Relaxed structures from a DFT study of interstitial H near the interface of amorphous SiO2 on amorphous InGaZnO4

They can include metastable forms and reference structures, such as a clean host or a free molecule. Learned potentials proposed many of the starting structures, and made any amorphous part.

A periodic cell (Ga20HIn20O150Si35Zn20, charge -1), relaxed in r2SCAN:
246
Lattice="11 0 0 0 11 0 0 0 26.3236" pbc="T T T"
O 6.861 4.578 0.027
Si 9.31 10.098 0.095
O 7.62 10 0.175
O 9.762 0.579 0.378
O 6.703 1.924 0.423
Zn 0.468 5.824 0.545
O 1.536 7.531 0.532
Zn 8.837 2.163 0.612
O 4.616 3.805 0.565
Ga 6.264 0.183 0.726
O 2.155 2.549 0.709
O 2.153 10.492 0.822
In 5.388 5.834 0.985
O 9.577 6.085 0.992
O 6.676 7.47 1.139
O 9.994 9.075 1.178
Ga 0.876 8.753 1.947
Zn 2.967 3.925 1.988
In 8.655 7.591 1.954
O 8.998 3.35 2.103
In 1.901 1.054 2.196
O 1.046 4.798 2.168
O 6.007 10.793 2.478
O 4.239 5.466 2.704
Ga 10.636 3.699 2.821
Zn 4.572 9.411 2.759
O 2.652 8.501 2.866
O 5.906 2.918 3.114
O 0.7 10.312 3.124
O 0.382 2.08 3.211
O 10.88 7.558 3.152
O 3.085 2.546 3.416
Zn 7.792 2.674 3.426
O 3.494 10.953 3.402
O 8.101 8.589 3.663
Ga 5.503 4.569 3.818
Zn 3.567 7.034 3.821
Zn 7.461 10.374 3.795
O 6.969 5.677 3.903
Zn 0.748 5.963 3.87
In 5.04 1.252 4.01
O 8.501 0.983 4.089
Ga 2.183 9.899 4.19
O 5.053 8.257 4.31
O 10.296 4.632 4.441
In 10.577 0.706 4.557
Zn 6.777 7.457 4.861
In 9.863 8.217 4.895
O 2.293 6.194 4.978
Ga 2.525 2.217 5.164
O 6.239 10.953 5.25
O 1.658 0.587 5.386
O 7.252 3.219 5.46
O 4.696 4.639 5.468
In 8.343 5.012 5.466
O 2.331 9.023 5.75
O 9.99 10.072 5.697
O 4.216 1.889 5.891
O 8.448 7.024 5.878
Zn 5.141 9.399 5.968
O 10.088 1.968 6.202
O 1.82 3.588 6.181
Zn 10.861 3.779 6.247
In 7.922 1.322 6.256
Ga 3.068 5.009 6.298
O 10.96 7.143 6.332
Ga 5.589 3.56 6.744
Ga 1.688 7.555 6.653
O 6.262 8.091 6.972
O 9.482 4.768 7.297
In 2.031 10.548 7.287
O 6.147 1.913 7.524
O 2.736 6.322 7.504
O 4.217 10.172 7.478
O 6.64 4.865 7.622
Zn 9.947 10.206 7.622
Ga 4.572 0.98 7.675
Ga 9.706 6.764 7.783
O 7.866 10.83 7.794
O 3.994 3.958 7.911
Ga 7.517 8.996 7.943
O 2.822 1.298 8.246
Zn 10.469 1.854 8.24
O 9.289 8.581 8.347
O 1.662 8.696 8.315
O 0.358 0.166 8.405
O 8.585 2.248 8.371
H 8.138 6.576 8.526
Zn 6.133 6.672 8.516
Ga 2.491 3.058 8.566
Ga 8.019 4.013 8.582
O 0.68 3.359 8.778
O 0.187 6.357 8.98
Ga 7.056 1.251 9.212
In 2.326 6.945 9.468
O 4.447 7.533 9.472
O 5.175 0.61 9.584
Ga 10.816 4.734 9.684
O 6.837 8.927 9.671
In 4.777 9.533 9.678
O 6.704 3.153 9.853
Zn 4.981 4.077 9.858
O 8.994 4.683 10.041
Zn 0.993 9.585 9.98
O 3.29 3.002 10.317
O 6.288 5.913 10.5
O 3.47 5.537 10.628
O 2.94 10.083 10.744
O 7.795 0.581 10.795
In 8.486 9.488 10.814
O 10.425 10.254 10.832
In 3.288 1.075 10.988
Ga 7.99 5.744 11.231
O 1.479 7.978 11.171
Ga 4.8 6.669 11.327
O 9.831 2.416 11.42
O 0.604 4.91 11.36
Zn 2.426 4.203 11.576
O 9.026 7.207 11.643
In 7.772 2.58 11.673
Ga 10.672 0.825 11.784
O 1.373 1.533 11.942
O 4.801 8.41 12.074
O 5.771 2.414 12.34
In 0.226 6.829 12.371
Zn 10.567 3.767 12.59
O 7.692 4.53 12.591
O 7.639 9.389 12.743
In 2.764 8.876 12.76
O 3.678 1.034 13.091
O 4.636 5.637 13.104
O 2.252 6.794 13.435
O 10.011 10.991 13.372
Zn 7.991 0.16 13.509
Si 5.192 1.459 13.548
O 2.525 4.095 13.506
Zn 8.572 7.841 13.521
Ga 5.834 9.133 13.506
O 6.013 0.051 13.647
O 10.267 5.433 13.64
O 10.461 8.325 13.687
O 1.433 10.097 13.802
In 6.058 4.137 13.891
Si 3.188 5.554 13.924
In 1.948 1.966 13.973
O 8.268 2.019 13.966
O 10.909 2.628 14.133
Si 10.885 9.824 14.136
O 6.742 7.731 14.424
O 4.153 9.166 14.525
O 5.21 2.457 14.796
Si 9.502 2.466 14.936
Si 9.799 5.368 15.183
O 8.718 6.572 15.443
O 9.116 3.943 15.513
O 6.398 5.26 15.528
O 3.474 5.611 15.52
Si 7.069 6.678 15.634
O 10.376 9.956 15.689
O 2.172 1.963 15.958
O 0.094 5.582 16.116
Si 4.115 9.655 16.083
O 9.761 1.481 16.194
O 5.412 10.595 16.287
O 2.789 10.459 16.523
O 7.93 10.706 16.535
Si 9.534 10.947 16.643
Si 3.641 5.086 17.039
Si 2.523 0.956 17.132
O 4.437 3.704 17.087
O 6.717 7.342 17.068
O 4.298 8.428 17.109
Si 6.546 0.162 17.262
O 6.366 1.764 17.433
Si 0.615 5.463 17.623
O 2.141 4.93 17.666
Si 5.324 7.459 17.888
O 3.835 1.371 18.013
Si 5.002 2.488 17.957
O 4.505 6.077 17.998
O 1.322 0.911 18.218
O 0.557 6.965 18.247
O 9.995 10.711 18.169
O 10.627 4.509 18.491
O 6.463 10.515 18.748
Si 10.967 0.679 19.03
O 10.115 2.034 19.274
O 5.779 8.045 19.343
O 5.358 3.049 19.447
O 2.582 8.086 19.571
Si 1.133 7.367 19.686
Si 10.365 3.542 19.758
Si 5.869 9.579 19.908
O 4.332 9.922 20.315
O 0.311 0.02 20.459
O 3.13 4.025 20.451
O 1.315 6.02 20.55
O 0.147 8.388 20.466
O 0.666 3.501 20.709
Si 4.707 3.823 20.686
O 9.115 4.067 20.671
Si 3.318 8.786 20.839
O 5.305 5.32 20.89
Si 1.774 4.583 21.099
Si 0.606 9.699 21.319
O 6.707 9.776 21.268
O 4.034 7.612 21.712
O 2.173 9.528 21.705
O 4.934 2.981 22.049
Si 5.024 6.388 22.072
Si 8.808 3.955 22.257
O 6.472 6.979 22.423
O 7.52 3.026 22.523
O 1.918 4.769 22.692
O 10.823 9.799 22.708
O 8.895 8.035 22.838
Si 6.75 10.36 22.795
O 6.069 0.825 22.917
Si 6.096 2.427 23.02
O 10.139 3.42 22.999
O 8.526 5.411 22.96
O 8.335 10.605 23.094
Si 7.851 6.873 23.215
O 4.38 5.572 23.344
Si 9.43 9.467 23.409
O 6.101 9.344 23.846
Si 2.921 5.089 23.905
O 5.777 2.914 24.535
Si 10.547 3.456 24.572
O 0.725 2.377 24.811
O 2.962 3.715 24.771
O 2.371 6.37 24.752
O 7.584 6.905 24.823
O 9.687 9.412 24.994
O 2.978 0.953 25.097
O 2.821 9.114 25.079
O 10.885 4.952 25.154
O 9.116 3.189 25.327
Si 2.235 2.396 25.421
In 8.691 5.275 25.687
Si 2.748 7.613 25.734
In 6.198 8.459 25.657
Si 3.163 10.514 25.882
Si 5.929 3.247 26.114
O 4.298 7.322 26.225
O 4.77 10.34 26.313

A periodic cell (Ga20HIn20O150Si35Zn20, charge -1), relaxed in r2SCAN:
246
Lattice="11 0 0 0 11 0 0 0 26.3236" pbc="T T T"
O 4.772 10.318 0.01
Si 9.313 10.076 0.121
O 7.621 9.979 0.173
O 9.762 0.552 0.436
O 6.731 1.906 0.4
O 1.536 7.494 0.52
Zn 8.855 2.156 0.641
O 4.641 3.762 0.562
Zn 0.449 5.789 0.625
Ga 6.28 0.173 0.727
O 2.159 2.54 0.722
O 2.132 10.481 0.802
In 5.391 5.808 0.932
O 9.543 6.035 1.004
O 6.653 7.462 1.147
O 9.981 9.03 1.192
In 8.627 7.558 1.949
Ga 0.899 8.697 1.949
Zn 2.974 3.906 2.006
In 1.881 1.029 2.194
O 9.02 3.265 2.195
O 1.048 4.751 2.228
O 6.034 10.794 2.477
O 4.293 5.422 2.677
Zn 4.593 9.398 2.72
O 2.673 8.467 2.849
Ga 10.662 3.639 2.9
O 5.984 2.868 3.141
O 10.931 7.452 3.108
O 0.712 10.255 3.125
O 0.401 2.015 3.293
O 3.492 10.946 3.318
O 3.101 2.542 3.431
Zn 7.841 2.512 3.499
O 8.155 8.559 3.7
Ga 5.567 4.538 3.783
Zn 3.646 7.006 3.764
O 7.029 5.661 3.921
Zn 7.379 10.298 3.861
In 5.004 1.241 4.003
Zn 0.779 5.897 4.002
O 8.531 0.832 4.216
O 5.119 8.234 4.232
Ga 2.218 9.887 4.167
O 10.339 4.535 4.536
In 10.612 0.628 4.657
In 9.965 8.182 4.817
Zn 6.812 7.434 4.888
O 2.421 6.162 4.975
Ga 2.524 2.243 5.182
O 6.128 10.904 5.247
O 1.72 0.58 5.385
O 4.781 4.597 5.432
In 8.388 4.959 5.427
O 7.288 3.157 5.547
O 2.679 9.057 5.706
O 10.597 9.849 5.758
O 4.216 1.896 5.888
O 8.602 6.984 5.886
Zn 4.969 9.389 5.952
O 0.23 7.027 6.148
O 1.84 3.63 6.205
O 10.075 1.842 6.315
Ga 3.188 4.963 6.326
In 7.893 1.241 6.356
Zn 10.864 3.624 6.459
Ga 1.966 7.552 6.519
Ga 5.673 3.543 6.742
O 6.157 7.99 6.87
O 9.442 4.791 7.311
In 1.981 10.538 7.277
O 3.275 6.487 7.375
O 8.14 10.471 7.402
Ga 9.979 6.657 7.522
O 6.112 1.82 7.584
O 6.646 4.973 7.604
Zn 9.997 9.813 7.613
O 4.188 10.247 7.57
Ga 4.415 1.095 7.691
O 4.141 3.883 7.878
Ga 7.461 8.816 7.873
Zn 5.376 6.602 8.107
O 2.656 1.421 8.199
O 1.654 8.591 8.179
O 9.159 8.143 8.302
Zn 10.291 1.585 8.382
O 8.437 2.212 8.43
O 0.289 10.931 8.472
Ga 2.335 3.224 8.594
Ga 7.952 4.046 8.614
O 0.371 3.155 8.751
H 2.084 4.806 8.763
O 0.237 6.254 8.863
Ga 6.789 1.473 9.385
In 2.284 6.85 9.385
O 4.354 7.627 9.498
Ga 10.77 4.663 9.639
O 6.796 9.127 9.572
O 4.997 0.738 9.682
In 4.708 9.627 9.681
O 6.621 3.299 9.919
Zn 4.862 4.164 9.866
O 8.933 4.853 9.971
Zn 0.925 9.582 9.971
O 3.199 3.043 10.338
O 6.277 6.046 10.5
O 3.517 5.592 10.665
O 2.83 10.12 10.737
O 7.653 0.689 10.82
In 8.343 9.628 10.852
O 10.312 10.29 10.863
In 3.156 1.125 10.993
O 1.408 7.966 11.083
Ga 7.926 5.816 11.244
O 0.536 4.941 11.32
Ga 4.813 6.764 11.325
O 9.764 2.464 11.447
Zn 2.381 4.294 11.559
O 8.972 7.272 11.667
Ga 10.593 0.857 11.831
In 7.737 2.649 11.789
O 1.281 1.573 11.984
O 4.758 8.51 12.061
In 0.134 6.882 12.327
O 5.727 2.491 12.373
Zn 10.563 3.811 12.6
O 7.649 4.608 12.625
In 2.694 8.904 12.712
O 7.569 9.47 12.786
O 3.615 1.099 13.088
O 4.59 5.732 13.142
O 9.941 0.03 13.42
O 2.186 6.859 13.411
O 2.468 4.171 13.497
Zn 8.513 7.901 13.523
Ga 5.761 9.198 13.53
Si 5.121 1.528 13.562
O 10.25 5.478 13.648
O 5.946 0.124 13.688
Zn 7.926 0.199 13.665
O 10.406 8.362 13.702
O 1.379 10.12 13.773
In 5.97 4.219 13.9
Si 3.129 5.63 13.925
In 1.915 2.051 13.991
O 8.226 2.076 14.018
O 10.867 2.68 14.152
Si 10.842 9.855 14.15
O 6.682 7.775 14.419
O 4.09 9.203 14.528
O 5.113 2.531 14.805
Si 9.471 2.53 14.974
Si 9.767 5.433 15.187
O 8.671 6.628 15.433
O 9.094 4.008 15.544
O 6.358 5.306 15.548
O 3.401 5.666 15.526
Si 7.022 6.729 15.631
O 10.369 10.001 15.715
O 2.113 2.016 15.978
O 0.051 5.659 16.135
Si 4.061 9.686 16.086
O 9.733 1.532 16.221
O 5.38 10.597 16.298
O 2.748 10.51 16.52
O 7.903 10.75 16.502
Si 9.51 10.992 16.655
Si 3.594 5.125 17.038
Si 2.479 1.001 17.14
O 4.397 3.745 17.082
O 6.666 7.405 17.058
O 4.229 8.459 17.115
Si 6.517 0.186 17.254
O 6.326 1.788 17.404
Si 0.581 5.506 17.637
O 2.099 4.953 17.673
Si 4.971 2.525 17.938
Si 5.274 7.499 17.883
O 3.799 1.414 18.012
O 4.465 6.112 17.996
O 1.283 0.938 18.232
O 9.943 10.752 18.188
O 0.55 7 18.279
O 10.591 4.547 18.501
O 6.46 10.546 18.745
Si 10.93 0.708 19.049
O 10.082 2.066 19.296
O 5.744 8.079 19.336
O 5.361 3.083 19.422
O 2.59 8.114 19.599
Si 1.144 7.388 19.715
Si 10.347 3.576 19.768
Si 5.866 9.606 19.907
O 4.338 9.962 20.338
O 3.128 4.018 20.435
O 0.282 0.037 20.47
O 0.156 8.402 20.499
O 1.337 6.036 20.568
O 0.661 3.519 20.698
Si 4.709 3.845 20.668
O 9.117 4.112 20.704
O 5.28 5.352 20.873
Si 3.326 8.822 20.863
Si 1.781 4.585 21.093
Si 0.605 9.725 21.337
O 6.726 9.773 21.259
O 4.047 7.65 21.738
O 2.176 9.572 21.717
O 4.959 3.001 22.025
Si 5.023 6.405 22.073
Si 8.822 3.965 22.289
O 6.486 6.967 22.419
O 7.538 3.027 22.536
O 1.932 4.737 22.688
O 10.826 9.818 22.727
Si 6.752 10.357 22.787
O 6.072 0.825 22.88
O 8.905 8.037 22.856
Si 6.104 2.425 23.002
O 10.154 3.425 23.023
O 8.534 5.409 23.026
O 8.333 10.602 23.109
Si 7.852 6.884 23.234
O 4.386 5.571 23.337
Si 9.435 9.473 23.428
O 6.092 9.348 23.838
Si 2.927 5.082 23.899
O 5.772 2.889 24.519
Si 10.572 3.443 24.596
O 2.366 6.374 24.714
O 0.749 2.36 24.816
O 2.973 3.72 24.786
O 7.574 6.925 24.839
O 9.702 9.419 25.01
O 3.008 0.952 25.109
O 2.826 9.105 25.077
O 10.908 4.935 25.188
Si 2.256 2.391 25.433
O 9.143 3.166 25.352
In 8.705 5.269 25.652
Si 2.741 7.597 25.717
In 6.182 8.464 25.657
Si 3.164 10.503 25.885
Si 5.947 3.22 26.095
O 4.295 7.299 26.201
O 6.873 4.562 26.309

A periodic cell (Ga20HIn20O150Si35Zn20, charge -1), relaxed in r2SCAN:
246
Lattice="11 0 0 0 11 0 0 0 26.3236" pbc="T T T"
O 4.789 10.241 0.01
Si 9.327 10.005 0.12
O 7.635 9.9 0.158
O 9.774 0.479 0.444
O 6.749 1.823 0.365
O 1.529 7.413 0.498
Zn 8.851 2.079 0.623
O 4.668 3.667 0.569
Zn 0.438 5.711 0.646
Ga 6.303 0.096 0.733
O 2.179 2.445 0.733
O 2.14 10.405 0.773
In 5.395 5.725 0.928
O 9.525 5.953 0.992
O 6.62 7.404 1.133
O 9.993 8.949 1.18
In 8.604 7.497 1.893
Ga 0.903 8.593 1.938
Zn 2.957 3.807 2.012
In 1.892 0.915 2.193
O 9.022 3.13 2.216
O 1.035 4.632 2.222
O 6.077 10.703 2.48
O 4.264 5.296 2.649
Zn 4.65 9.284 2.705
O 2.696 8.353 2.811
Ga 10.679 3.486 2.89
O 5.996 2.712 3.145
O 10.952 7.336 3.073
O 0.749 10.149 3.1
O 0.427 1.882 3.324
O 3.517 10.831 3.274
Zn 7.85 2.345 3.513
O 3.114 2.451 3.462
O 8.16 8.494 3.641
Ga 5.536 4.388 3.733
Zn 3.645 6.889 3.714
O 7.002 5.491 3.8
Zn 7.385 10.209 3.926
In 5.007 1.107 4.01
Zn 0.747 5.778 4.005
Ga 2.253 9.759 4.135
O 5.147 8.072 4.176
O 8.562 0.718 4.298
O 10.368 4.358 4.532
In 10.654 0.487 4.704
Zn 6.822 7.286 4.794
In 9.935 8.046 4.77
O 2.438 6.021 4.942
Ga 2.543 2.127 5.201
In 8.4 4.808 5.288
O 6.062 10.753 5.252
O 1.798 0.443 5.373
O 4.773 4.47 5.402
O 7.306 3.024 5.569
O 2.784 8.892 5.643
O 8.542 6.809 5.701
O 10.735 9.649 5.685
O 4.261 1.831 5.923
Zn 4.972 9.224 5.937
O 0.217 6.803 6.035
O 1.841 3.48 6.295
Ga 3.19 4.857 6.297
O 10.157 1.675 6.402
Ga 1.96 7.388 6.421
In 8.028 1.181 6.467
Zn 10.838 3.46 6.47
Ga 5.648 3.405 6.698
O 6.162 7.881 6.873
O 9.401 4.643 7.236
In 2.057 10.339 7.233
O 8.272 10.299 7.272
O 3.241 6.345 7.398
Ga 10.058 6.43 7.481
O 6.14 1.742 7.625
O 6.522 4.835 7.615
Zn 10.104 9.548 7.55
O 4.235 10.108 7.606
Ga 4.477 0.935 7.675
O 3.98 3.828 7.872
Ga 7.484 8.728 7.853
O 1.558 8.405 7.974
Zn 5.253 6.603 8.062
O 9.153 7.895 8.097
O 2.711 1.214 8.194
O 0.361 10.734 8.328
O 8.479 2.154 8.513
Ga 2.361 2.977 8.48
Ga 7.941 4.01 8.543
Zn 10.366 1.404 8.736
O 0.396 5.954 8.743
O 0.514 3.134 8.844
In 2.182 7.002 9.396
Ga 6.762 1.523 9.461
O 4.273 7.683 9.493
O 6.833 9.285 9.497
O 5.01 0.753 9.743
Zn 4.848 4.241 9.782
Ga 10.715 4.566 9.778
O 8.878 4.961 9.843
In 4.758 9.644 9.773
O 6.608 3.342 9.925
Zn 0.777 9.923 10.13
O 3.185 3.104 10.229
H 9.816 8.986 10.173
O 6.151 6.036 10.435
O 10.473 0.362 10.51
O 3.353 5.644 10.602
In 8.471 9.918 10.722
O 2.809 10.259 10.793
O 7.632 0.851 10.973
O 1.283 8.197 11.024
In 3.232 1.239 11.061
Ga 7.834 5.85 11.158
Ga 4.699 6.8 11.271
O 0.524 5.104 11.362
O 9.759 2.942 11.478
Zn 2.301 4.26 11.535
O 8.964 7.132 11.723
In 7.7 2.836 11.813
Ga 10.696 1.408 11.947
O 4.738 8.589 12
O 1.419 2.05 12.058
In 0.074 7.036 12.28
O 5.657 2.58 12.368
O 7.529 4.751 12.633
O 7.531 9.558 12.6
In 2.68 9.06 12.691
Zn 10.559 4.115 12.785
O 4.527 5.87 13.09
O 9.927 0.175 13.181
O 3.606 1.144 13.166
Zn 7.913 0.321 13.379
O 2.151 7.032 13.371
Zn 8.453 8.003 13.38
O 2.425 4.339 13.498
Ga 5.768 9.301 13.455
Si 5.118 1.61 13.581
O 10.331 8.555 13.573
O 5.964 0.218 13.683
O 1.336 10.298 13.679
O 10.284 5.71 13.773
In 5.881 4.351 13.901
Si 3.077 5.8 13.897
O 8.197 2.166 13.972
Si 10.79 10.039 14.011
In 1.992 2.271 14.084
O 10.819 2.713 14.135
O 6.715 7.918 14.369
O 4.091 9.308 14.485
O 5.075 2.638 14.809
Si 9.409 2.629 14.964
Si 9.724 5.579 15.274
O 9.051 4.122 15.5
O 6.301 5.477 15.511
O 3.369 5.789 15.499
O 8.638 6.755 15.555
Si 6.992 6.888 15.616
O 10.3 10.199 15.561
Si 4.038 9.814 16.039
O 2.059 2.229 16.065
O 9.632 1.657 16.236
O 0.006 5.725 16.229
O 5.379 10.675 16.292
O 2.746 10.708 16.407
Si 9.48 0.093 16.619
O 7.891 10.786 16.588
Si 3.583 5.221 17.007
O 6.558 7.598 17.001
Si 2.489 1.145 17.147
O 4.44 3.872 17.054
O 4.106 8.6 17.102
Si 6.499 0.264 17.272
O 6.346 1.877 17.358
O 2.106 4.98 17.654
Si 0.587 5.524 17.698
Si 5.179 7.645 17.846
Si 5.01 2.638 17.901
O 3.831 1.532 17.985
O 4.409 6.239 17.961
O 10.037 10.776 18.098
O 1.34 1.014 18.276
O 0.578 7.004 18.367
O 10.615 4.534 18.542
O 6.371 10.675 18.783
Si 10.968 0.709 19.035
O 10.082 2.039 19.313
O 5.668 8.184 19.304
O 5.423 3.174 19.383
O 2.612 8.128 19.689
Si 10.356 3.547 19.792
Si 1.185 7.365 19.801
Si 5.825 9.684 19.926
O 3.136 3.928 20.402
O 4.317 10.021 20.439
O 0.304 10.979 20.427
Si 4.723 3.86 20.648
O 1.409 5.991 20.609
O 0.179 8.345 20.602
O 0.67 3.477 20.716
O 9.129 4.087 20.725
O 5.198 5.396 20.861
Si 3.334 8.852 20.956
Si 1.817 4.516 21.099
O 6.738 9.77 21.251
Si 0.605 9.716 21.37
O 4.07 7.687 21.827
O 2.165 9.585 21.799
O 5.012 3.009 21.99
Si 5.019 6.407 22.107
Si 8.847 3.923 22.31
O 6.512 6.912 22.413
O 7.571 2.977 22.555
O 1.992 4.63 22.69
O 10.784 9.869 22.726
O 8.915 8.009 22.849
Si 6.728 10.325 22.794
O 6.051 0.796 22.859
Si 6.119 2.394 22.987
O 10.184 3.379 23.029
O 8.56 5.367 23.055
Si 7.872 6.849 23.24
O 8.296 10.565 23.162
O 4.41 5.541 23.363
Si 9.422 9.449 23.437
O 6.049 9.304 23.82
Si 2.954 5.019 23.912
O 5.77 2.844 24.502
Si 10.599 3.378 24.604
O 2.356 6.316 24.686
O 0.778 2.297 24.819
O 2.995 3.668 24.817
O 7.586 6.893 24.84
O 9.724 9.357 25.008
O 3.04 0.888 25.102
O 2.846 9.032 25.062
O 10.927 4.869 25.195
O 9.165 3.095 25.348
Si 2.284 2.321 25.441
In 8.713 5.202 25.623
In 6.157 8.407 25.641
Si 2.739 7.524 25.702
Si 3.183 10.431 25.872
Si 5.964 3.147 26.081
O 4.287 7.209 26.186
O 6.884 4.494 26.287

A periodic cell (Ga20HIn20O150Si35Zn20, net moment 1 μB), relaxed in r2SCAN:
246
Lattice="11 0 0 0 11 0 0 0 26.3236" pbc="T T T"
O 6.865 4.555 -0.002
Si 9.317 10.083 0.113
O 4.74 10.299 0.088
O 7.623 9.979 0.169
O 6.713 1.896 0.394
O 9.765 0.554 0.452
O 1.547 7.478 0.523
Zn 8.827 2.144 0.61
O 4.634 3.752 0.589
Zn 0.455 5.786 0.584
Ga 6.28 0.161 0.74
O 2.156 2.495 0.744
O 2.088 10.424 0.821
In 5.405 5.808 0.958
O 9.555 6.02 1.014
O 6.647 7.481 1.17
O 9.997 9.037 1.182
In 8.64 7.566 1.931
Ga 0.923 8.729 1.905
Zn 3.01 3.874 1.984
In 1.904 1 2.218
O 9.048 3.229 2.183
O 1.075 4.726 2.184
O 6.072 10.788 2.505
O 4.3 5.403 2.699
Zn 4.628 9.374 2.691
O 2.711 8.453 2.839
Ga 10.697 3.605 2.85
O 10.97 7.481 3.097
O 0.747 10.252 3.15
O 6.018 2.843 3.174
O 3.521 10.927 3.337
O 0.463 2.022 3.355
O 3.158 2.545 3.47
Zn 7.874 2.465 3.477
O 8.174 8.529 3.717
Ga 5.562 4.509 3.794
Zn 3.674 6.996 3.758
O 7.02 5.638 3.914
Zn 0.834 5.906 3.863
Zn 7.413 10.274 3.875
In 5.046 1.206 4.017
O 8.573 0.808 4.234
Ga 2.26 9.828 4.163
O 5.141 8.228 4.255
O 10.372 4.545 4.479
In 10.654 0.577 4.657
In 9.976 8.145 4.822
O 2.422 6.13 4.948
Zn 6.83 7.401 4.884
Ga 2.573 2.21 5.194
O 6.179 10.895 5.302
O 1.775 0.56 5.417
In 8.403 4.934 5.36
O 4.791 4.585 5.47
O 7.299 3.138 5.597
O 2.683 8.991 5.72
O 10.66 9.8 5.774
O 4.279 1.892 5.948
O 8.6 6.946 5.916
Zn 5.039 9.314 5.967
Zn 10.87 3.647 6.235
O 0.189 6.956 6.159
O 10.114 1.861 6.287
O 1.873 3.543 6.34
Ga 3.176 4.969 6.289
In 7.912 1.206 6.353
Ga 1.894 7.511 6.51
Ga 5.672 3.5 6.747
O 6.228 7.933 6.923
O 9.454 4.729 7.275
In 2.055 10.481 7.255
O 8.256 10.458 7.42
O 2.993 6.359 7.461
Ga 9.955 6.574 7.527
Zn 10.111 9.776 7.643
O 4.277 10.155 7.588
Ga 4.558 0.974 7.677
O 6.184 1.827 7.664
O 6.626 4.899 7.686
Ga 7.559 8.81 7.837
O 4.038 3.899 7.918
O 1.583 8.599 8.186
O 2.807 1.253 8.297
Zn 10.41 1.643 8.252
Zn 5.709 6.605 8.35
O 0.374 0 8.437
O 9.243 8.086 8.355
O 8.541 2.187 8.503
Ga 2.427 3.034 8.477
H 0.609 5.166 8.467
Ga 8.037 4.018 8.573
O 0.583 3.259 8.847
O 0.387 6.045 8.815
In 2.343 6.965 9.407
Ga 6.9 1.461 9.495
O 4.393 7.639 9.47
O 6.871 9.121 9.539
O 5.122 0.7 9.745
In 4.804 9.611 9.735
Zn 4.906 4.118 9.803
O 6.687 3.309 9.946
Zn 0.981 9.652 9.935
O 8.982 4.868 9.973
O 3.184 3.062 10.274
Ga 10.606 3.978 10.28
O 6.32 6.143 10.399
O 3.561 5.585 10.575
O 2.869 10.103 10.74
In 8.425 9.486 10.823
O 10.324 10.275 10.76
In 3.199 1.123 10.902
O 7.781 0.735 11.008
O 1.399 8 11.056
O 9.845 2.57 11.238
Ga 7.944 5.867 11.194
Ga 4.83 6.774 11.306
O 0.622 4.933 11.467
Ga 10.546 0.894 11.638
Zn 2.531 4.311 11.565
O 8.985 7.322 11.625
In 7.803 2.833 11.811
O 1.278 1.458 11.879
O 4.782 8.528 12.034
O 5.734 2.558 12.348
In 0.093 6.947 12.251
O 7.58 4.764 12.625
In 2.712 8.97 12.687
O 7.542 9.424 12.717
O 3.633 1.09 13.002
O 4.576 5.809 13.106
Zn 7.872 0.296 13.225
O 9.917 0.103 13.262
Zn 0.46 4.145 13.312
O 2.185 7.013 13.428
Si 5.12 1.565 13.514
O 2.42 4.36 13.506
Ga 5.756 9.244 13.523
O 5.949 0.157 13.621
Zn 8.48 7.919 13.554
O 10.381 8.439 13.61
O 10.296 5.633 13.714
O 1.32 10.224 13.804
O 8.232 2.134 13.861
In 5.924 4.252 13.91
Si 3.133 5.791 13.934
In 1.758 1.377 13.962
O 10.895 2.566 14.126
Si 10.733 9.932 14.075
O 6.638 7.839 14.455
O 4.051 9.277 14.496
O 5.115 2.538 14.778
Si 9.441 2.542 14.875
Si 9.723 5.505 15.219
O 9.091 4.036 15.421
O 8.626 6.691 15.437
O 6.335 5.348 15.54
O 3.418 5.786 15.527
O 10.232 10.068 15.613
Si 6.97 6.781 15.654
O 2.14 1.957 15.836
O 9.592 1.563 16.149
Si 4.03 9.711 16.08
O 10.989 5.672 16.188
O 5.326 10.645 16.285
O 2.701 10.51 16.529
Si 9.415 0.03 16.628
O 7.83 10.732 16.599
O 4.383 3.797 17.025
Si 3.576 5.175 17.028
Si 2.46 1.034 17.098
O 6.635 7.418 17.096
O 4.208 8.466 17.08
Si 6.443 0.223 17.282
O 6.292 1.832 17.387
O 2.078 4.959 17.631
Si 0.557 5.5 17.677
Si 4.942 2.584 17.908
Si 5.233 7.53 17.907
O 3.764 1.474 17.964
O 4.425 6.143 18.02
O 9.973 10.773 18.114
O 1.243 1.063 18.157
O 0.529 6.988 18.321
O 10.586 4.516 18.521
O 6.318 10.617 18.782
Si 10.931 0.727 19.006
O 10.042 2.046 19.313
O 5.32 3.141 19.39
O 5.681 8.127 19.351
O 2.551 8.086 19.661
Si 10.328 3.552 19.794
Si 1.098 7.371 19.769
Si 5.782 9.647 19.946
O 0.351 0.012 20.382
O 3.102 4.053 20.431
O 4.257 9.969 20.405
O 0.101 8.393 20.527
O 1.262 6.013 20.618
O 0.648 3.481 20.713
Si 4.683 3.876 20.662
O 9.099 4.104 20.715
O 5.262 5.378 20.882
Si 3.275 8.805 20.932
Si 1.749 4.565 21.12
Si 0.565 9.733 21.328
O 6.667 9.798 21.282
O 4.019 7.644 21.796
O 2.111 9.532 21.784
O 4.94 3.014 22.005
Si 5.006 6.402 22.107
Si 8.802 3.962 22.3
O 7.512 3.033 22.548
O 6.466 6.97 22.457
O 1.921 4.691 22.713
O 10.73 9.919 22.673
Si 6.679 10.37 22.818
O 6.009 0.842 22.898
O 8.881 8.057 22.859
Si 6.07 2.441 23.003
O 10.138 3.412 23.021
O 8.529 5.414 23.029
Si 7.848 6.887 23.246
O 8.252 10.611 23.165
O 4.376 5.538 23.355
Si 9.389 9.504 23.425
Si 2.921 5.043 23.918
O 6.003 9.364 23.863
O 5.74 2.91 24.521
Si 10.559 3.43 24.592
O 2.36 6.339 24.73
O 0.728 2.343 24.835
O 2.962 3.684 24.812
O 7.585 6.931 24.855
O 9.712 9.439 24.998
O 2.98 0.911 25.137
O 2.832 9.077 25.086
O 10.898 4.924 25.176
O 9.124 3.165 25.342
Si 2.236 2.356 25.449
In 8.7 5.263 25.661
Si 2.751 7.567 25.718
In 6.175 8.453 25.661
Si 3.144 10.466 25.911
Si 5.931 3.218 26.099
O 4.302 7.272 26.201
